Relaxed point defects in MgCo2S4 (Fd-3m)

Each is one defect in a periodic cell, named by the atoms that it adds and removes. Nearby atoms may have rearranged, and its site needn't be the most stable one. Unless it was free, the lattice is the bulk crystal's, which may come from another functional.

One S vacancy (Co24Mg12S47), relaxed in r2SCAN:
83
Lattice="9.7577 4.8789 -4.8789 14.6366 0 -14.6366 14.6366 19.5154 -14.6366" pbc="T T T"
S 31.877 19.383 -29.401
Co 34.15 19.511 -29.275
Mg 30.632 20.877 -27.914
S 31.541 16.898 -27.005
Co 29.281 17.08 -26.844
S 27.011 17.257 -26.673
S 29.145 19.383 -26.669
S 29.102 17.246 -24.573
S 27.003 19.35 -24.559
Co 26.833 17.079 -24.391
Co 29.272 19.511 -24.397
S 26.662 14.807 -24.224
S 24.543 16.9 -24.222
Mg 25.613 10.983 -23.172
Mg 25.594 20.713 -23.144
S 24.547 14.803 -22.126
S 26.681 16.902 -22.127
Co 24.426 17.062 -21.96
S 24.224 9.588 -21.784
S 24.17 19.276 -21.811
Mg 23.18 13.399 -20.729
S 22.126 9.588 -19.686
S 24.172 17.217 -19.738
S 22.099 19.276 -19.74
S 24.267 7.489 -19.643
Co 21.968 7.32 -19.499
Co 24.393 9.76 -19.516
Co 21.95 17.062 -19.484
Co 24.371 19.491 -19.538
S 21.783 14.803 -19.363
S 19.688 16.9 -19.367
S 19.699 7.156 -19.341
Mg 20.738 10.983 -18.297
Mg 20.766 20.713 -18.316
S 19.702 5.059 -17.243
S 21.79 7.159 -17.237
S 19.686 14.807 -17.248
S 21.783 16.902 -17.229
Co 19.521 7.325 -17.069
Co 17.078 9.765 -17.071
Co 19.519 17.079 -17.077
S 17.249 7.49 -16.901
S 19.349 9.594 -16.899
S 17.236 17.257 -16.899
S 19.351 19.35 -16.907
Mg 18.309 3.674 -15.86
Mg 18.304 13.425 -15.849
S 19.353 7.491 -14.793
S 17.247 9.597 -14.802
S 19.337 17.246 -14.807
Co 17.082 7.321 -14.626
Co 17.065 17.08 -14.629
S 16.906 5.036 -14.464
S 14.814 7.147 -14.459
S 16.893 14.804 -14.478
S 14.795 16.894 -14.478
Mg 15.842 11 -13.431
S 14.809 5.036 -12.367
S 16.91 7.186 -12.363
S 14.795 14.804 -12.38
Co 12.21 0.019 -12.197
Co 17.068 4.888 -12.205
Co 14.647 7.321 -12.191
Co 12.202 9.765 -12.195
Co 17.072 14.629 -12.201
S 12.372 7.49 -12.024
S 14.471 9.597 -12.026
Mg 13.413 3.674 -10.965
Mg 13.424 13.425 -10.969
S 14.48 7.491 -9.92
S 12.375 9.594 -9.924
Co 12.205 7.325 -9.752
Co 9.762 4.887 -9.748
S 12.03 5.059 -9.571
S 9.932 7.156 -9.574
S 9.938 5.059 -7.48
S 12.036 7.159 -7.483
Co 9.774 7.32 -7.305
S 7.498 7.479 -7.138
Mg 8.545 3.68 -6.091
Co 4.889 4.887 -4.874
S 7.156 5.059 -4.699
Co 2.44 0.019 -2.427
